Relaxed structures from a DFT study of Mo(CO)6 adsorbed on a free sheet of graphene

They can include metastable forms and reference structures, such as a clean host or a free molecule. Learned potentials proposed many of the starting structures, and made any amorphous part.

A slab (C56MoO6), relaxed in r2SCAN+rVV10 with the first atom held:
63
Lattice="12.2736 0 0 -6.1368 10.6293 0 0 0 21" pbc="T T F"
C 0 0 5.001
C 2.455 0 4.994
C 4.909 0 4.983
C 7.364 0 4.989
C 9.819 0 4.994
C 0 1.417 4.998
C 2.455 1.417 4.994
C 4.91 1.417 4.983
C 7.364 1.418 4.989
C 9.819 1.417 4.993
C -1.227 2.127 4.992
C 1.228 2.126 4.996
C 3.682 2.126 4.989
C 6.136 2.126 4.986
C 8.592 2.127 4.989
C -1.227 3.543 4.985
C 1.227 3.543 4.993
C 3.682 3.543 4.991
C 6.137 3.543 4.989
C 8.592 3.544 4.984
C -2.454 4.252 4.981
C 0 4.252 4.989
C 2.455 4.252 4.992
C 4.909 4.252 4.99
C 7.364 4.252 4.988
C -2.454 5.669 4.985
C 0 5.669 4.988
C 2.455 5.669 4.991
C 4.91 5.669 4.99
C 7.364 5.669 4.989
C -3.682 6.378 4.989
C -1.227 6.378 4.988
C 1.227 6.378 4.99
C 3.682 6.378 4.989
C 6.137 6.378 4.99
C -3.682 7.795 4.992
C -1.227 7.795 4.989
C 1.228 7.795 4.99
C 3.682 7.795 4.987
C 6.137 7.795 4.991
C -4.909 8.504 4.994
C -2.455 8.504 4.99
C 0 8.504 4.989
C 2.455 8.503 4.989
C 4.909 8.504 4.988
C -4.909 9.921 4.998
C -2.454 9.921 4.989
C 0 9.921 4.986
C 2.455 9.921 4.992
C 4.91 9.92 4.994
O 5.907 0.678 7.997
O 9.881 3.099 7.995
O 3.852 9.076 8.002
C 6.884 0.701 8.586
C 9.41 2.243 8.585
C 3.345 9.913 8.59
Mo 8.591 0.744 9.731
C 10.26 0.793 10.927
C 7.718 2.169 10.924
C 1.66 9.907 10.928
O 11.183 0.822 11.598
O 7.234 2.956 11.593
O 1.222 9.096 11.6

A slab (C56MoO6), relaxed in r2SCAN+rVV10 with the first atom held:
63
Lattice="12.2736 0 0 -6.1368 10.6293 0 0 0 21" pbc="T T F"
C 0 0 5.001
C 2.454 0 5.009
C 4.909 0 5.004
C 7.364 0 4.991
C 9.819 0 4.991
C 0 1.417 5.004
C 2.455 1.417 5.012
C 4.909 1.417 5.008
C 7.364 1.417 4.996
C 9.819 1.417 4.989
C -1.228 2.126 4.996
C 1.227 2.126 5.011
C 3.682 2.126 5.012
C 6.137 2.126 5.004
C 8.591 2.126 4.991
C -1.228 3.543 4.999
C 1.227 3.543 5.01
C 3.682 3.543 5.013
C 6.137 3.543 5.007
C 8.592 3.543 4.997
C -2.455 4.252 4.998
C -0.001 4.252 5.006
C 2.454 4.252 5.011
C 4.909 4.252 5.01
C 7.364 4.252 5.003
C -2.455 5.669 5.003
C 0 5.669 5.005
C 2.455 5.669 5.007
C 4.909 5.669 5.008
C 7.364 5.669 5.005
C -3.682 6.378 5.005
C -1.228 6.378 5.004
C 1.227 6.378 5.003
C 3.682 6.378 5.005
C 6.137 6.378 5.005
C -3.682 7.795 5.006
C -1.227 7.795 5.003
C 1.227 7.795 4.995
C 3.682 7.795 4.998
C 6.137 7.795 5.001
C -4.91 8.504 5.003
C -2.455 8.503 5.006
C 0 8.503 4.997
C 2.454 8.503 4.991
C 4.91 8.504 4.996
C -4.91 9.92 5.005
C -2.455 9.921 5.007
C 0 9.92 4.996
C 2.454 9.92 4.987
C 4.91 9.921 4.994
O 9.78 2.668 7.99
O 1.36 9.211 7.985
O 6.042 9.278 7.994
C 9.792 1.681 8.564
C 2.207 9.715 8.561
C 5.179 9.759 8.567
Mo 3.678 10.595 9.699
C 8.354 0.776 10.89
C 11.243 0.823 10.896
C 3.703 8.927 10.895
O 7.545 1.225 11.558
O -0.24 1.298 11.569
O 3.717 8.004 11.566

A slab (C56MoO6), relaxed in r2SCAN+rVV10 with the first atom held:
63
Lattice="12.2736 0 0 -6.1368 10.6293 0 0 0 21" pbc="T T F"
C 0 0 5.001
C 2.455 0 5.008
C 4.91 0 5.017
C 7.365 0 5.025
C 9.819 0 5.015
C 0 1.417 5
C 2.456 1.417 5.005
C 4.91 1.417 5.017
C 7.365 1.417 5.026
C 9.819 1.417 5.016
C -1.227 2.126 5.009
C 1.228 2.126 5.004
C 3.683 2.126 5.011
C 6.137 2.126 5.025
C 8.592 2.126 5.025
C -1.227 3.543 5.018
C 1.228 3.543 5.007
C 3.682 3.543 5.017
C 6.137 3.543 5.029
C 8.592 3.543 5.03
C -2.454 4.252 5.028
C 0.001 4.252 5.014
C 2.455 4.252 5.012
C 4.91 4.252 5.026
C 7.365 4.252 5.033
C -2.454 5.669 5.031
C 0.001 5.669 5.021
C 2.455 5.669 5.017
C 4.91 5.669 5.028
C 7.365 5.669 5.033
C -3.681 6.378 5.032
C -1.227 6.378 5.027
C 1.228 6.378 5.02
C 3.682 6.378 5.024
C 6.137 6.378 5.03
C -3.681 7.795 5.027
C -1.227 7.795 5.027
C 1.228 7.795 5.025
C 3.683 7.795 5.024
C 6.137 7.795 5.024
C -4.909 8.503 5.021
C -2.454 8.504 5.024
C 0.001 8.504 5.026
C 2.455 8.504 5.024
C 4.91 8.504 5.02
C -4.909 9.921 5.009
C -2.454 9.921 5.015
C 0 9.921 5.024
C 2.455 9.921 5.023
C 4.91 9.921 5.01
O 3.653 0.754 7.999
O 11.26 0.822 8.016
O 1.352 4.837 8.011
C -0.155 1.301 8.595
C 2.811 1.26 8.579
C 1.352 3.853 8.589
Mo 1.347 2.138 9.726
C 1.336 0.469 10.92
C -0.075 2.992 10.935
C 2.818 2.954 10.901
O 3.635 3.406 11.557
O -0.861 3.466 11.615
O -4.806 10.173 11.589
